Relaxed surfaces of Ho6BeS5 (C2/m)

Miller indices refer to the conventional cell with roughly a = 6.8 Å, b = 11.7 Å, c = 6.8 Å, beta = 109.5°. A slab's termination, or an adsorbate's site, needn't be the most stable one. Unless it was free, the lattice is the bulk crystal's, which may come from another functional.

A (131) slab (4 Be, 24 Ho and 20 S atoms), relaxed in r2SCAN:
48
Lattice="8.7082 0 0 3.4891 10.4558 0 0 0 23.7791" pbc="T T F"
S 0.012 0.001 7.638
S 1.749 5.221 7.648
S 5.238 6.997 7.643
S 3.442 1.728 7.712
Be 6.948 3.496 7.719
S 8.663 8.73 7.665
Ho 6.118 0.937 7.886
Ho 9.507 2.647 7.882
Ho 4.396 4.357 7.893
Ho 7.814 6.043 7.91
Ho 6.068 9.582 7.944
Ho 11.314 7.843 7.966
Ho 6.96 3.492 10.376
S 6.085 0.874 10.527
S 0.876 2.608 10.518
S 4.338 4.357 10.538
Ho 10.468 5.308 10.515
Ho 5.126 7.004 10.519
Be 11.307 7.848 10.527
Ho 8.786 8.688 10.518
S 6.143 9.588 10.535
Ho 12.16 10.374 10.519
Ho 3.485 1.753 10.567
S 7.783 6.122 10.595
S 8.651 0 13.244
S 7.011 3.466 13.184
S 1.747 5.231 13.241
Ho 11.309 7.835 13.212
Ho 6.007 0.9 13.261
Be 3.486 1.741 13.252
Ho 0.96 2.584 13.26
Ho 4.325 4.28 13.264
S 5.209 6.98 13.262
S 8.708 8.714 13.252
Ho 6.123 9.67 13.26
Ho 7.834 6.097 13.403
Ho 0.017 0.006 15.835
Ho 3.48 1.745 15.813
Ho 6.979 3.545 15.869
Ho 10.398 5.231 15.886
Ho 5.287 6.941 15.897
Ho 8.675 8.651 15.893
S 6.13 0.858 16.114
S 9.556 2.591 16.136
S 4.336 4.367 16.131
Be 7.845 6.093 16.061
S 2.643 7.86 16.067
S 6.073 9.587 16.141

A (10-1) slab (4 Be, 24 Ho and 20 S atoms), relaxed in r2SCAN:
48
Lattice="7.7926 0 0 0 11.6751 0 0 0 23.7844" pbc="T T F"
S 1.976 1.921 7.65
S 5.812 1.952 7.653
Be 1.942 5.838 7.72
S 5.857 5.838 7.702
S 5.812 9.723 7.653
S 1.976 9.754 7.65
Ho 0.042 3.92 7.889
Ho 3.853 3.943 7.88
Ho 3.853 7.732 7.88
Ho 0.042 7.755 7.889
Ho 0.003 0 7.979
Ho 3.891 0 7.987
Ho 1.961 5.838 10.385
Be 0.003 0 10.542
Ho 1.875 1.885 10.523
Ho 5.92 1.887 10.528
S 3.907 3.823 10.52
S 7.785 3.906 10.528
S 7.785 7.769 10.528
S 3.907 7.852 10.52
Ho 1.875 9.79 10.523
Ho 5.92 9.788 10.528
S 3.897 0 10.618
Ho 5.837 5.838 10.557
Ho 0.008 0 13.227
S 1.948 5.838 13.166
Be 5.842 5.838 13.243
S 5.852 1.931 13.256
S 1.938 2.015 13.264
Ho 3.969 3.952 13.261
Ho 7.718 3.951 13.257
Ho 3.969 7.723 13.261
Ho 7.718 7.724 13.257
S 1.938 9.66 13.264
S 5.852 9.744 13.256
Ho 3.884 0 13.399
Ho 1.954 5.838 15.798
Ho 5.842 5.838 15.805
Ho 1.992 1.894 15.904
Ho 5.803 1.917 15.895
Ho 1.992 9.781 15.904
Ho 5.803 9.758 15.895
Be 3.902 0 16.064
S 7.78 0 16.082
S 0.033 3.885 16.131
S 3.868 3.917 16.134
S 0.033 7.79 16.131
S 3.868 7.758 16.134

A (010) slab (2 Be, 12 Ho and 10 S atoms), relaxed in r2SCAN:
24
Lattice="6.749 0 0 -2.2512 6.3635 0 0 0 25.1752" pbc="T T F"
S 3.374 0 7.676
S -1.126 3.182 7.675
Ho 1.081 1.528 7.943
Ho 3.417 4.835 7.943
Ho 4.566 1.547 9.612
Ho -0.069 4.817 9.612
Be 0 0 9.656
S 2.249 3.182 9.681
S 3.374 0 11.592
Ho 1.083 1.54 11.59
Ho 3.415 4.824 11.59
S -1.126 3.182 11.655
S 2.249 3.182 13.521
S 0 0 13.583
Ho 4.458 1.54 13.585
Ho 0.04 4.824 13.585
Be 3.374 0 15.519
S -1.126 3.182 15.495
Ho 1.192 1.547 15.564
Ho 3.306 4.817 15.564
Ho 4.455 1.528 17.232
Ho 0.043 4.835 17.232
S 0 0 17.5
S 2.249 3.182 17.5

A (11-1) slab (3 Be, 18 Ho and 15 S atoms), relaxed in r2SCAN:
36
Lattice="6.7427 0 0 2.251 7.4604 0 0 0 30.1312" pbc="T T F"
Ho 6.942 4.008 7.904
S 1.292 1.698 8.416
S 2.307 5.406 8.389
Ho 4.48 6.741 9.35
Ho 3.428 3.106 9.398
Be 5.639 4.422 10.013
S 4.456 0.694 10.122
Ho 6.7 2.089 10.87
Ho 7.807 5.769 10.864
S 3.335 7.142 11.721
S 2.247 3.406 11.777
Ho 4.531 4.755 12.531
Ho 3.335 1.031 12.661
S 5.612 2.392 13.39
S 6.791 6.088 13.408
Ho 0.051 0.049 14.264
Ho 1.146 3.668 14.284
Be 2.238 1.361 15.066
S 3.364 5.091 15.066
Ho 5.582 6.514 15.847
Ho 4.426 2.673 15.867
S 5.608 0.33 16.741
S 6.68 4.094 16.723
Ho 1.142 1.69 17.47
Ho 2.197 5.427 17.6
S 3.393 3.04 18.41
S 4.481 6.776 18.355
Ho 4.519 0.632 19.262
Ho 5.663 4.413 19.267
S 6.763 2.028 20.009
Be 7.832 5.76 20.119
Ho 3.3 7.076 20.733
Ho 2.248 3.441 20.782
S 3.185 1.024 21.715
S 4.421 4.776 21.742
Ho 6.529 6.174 22.227
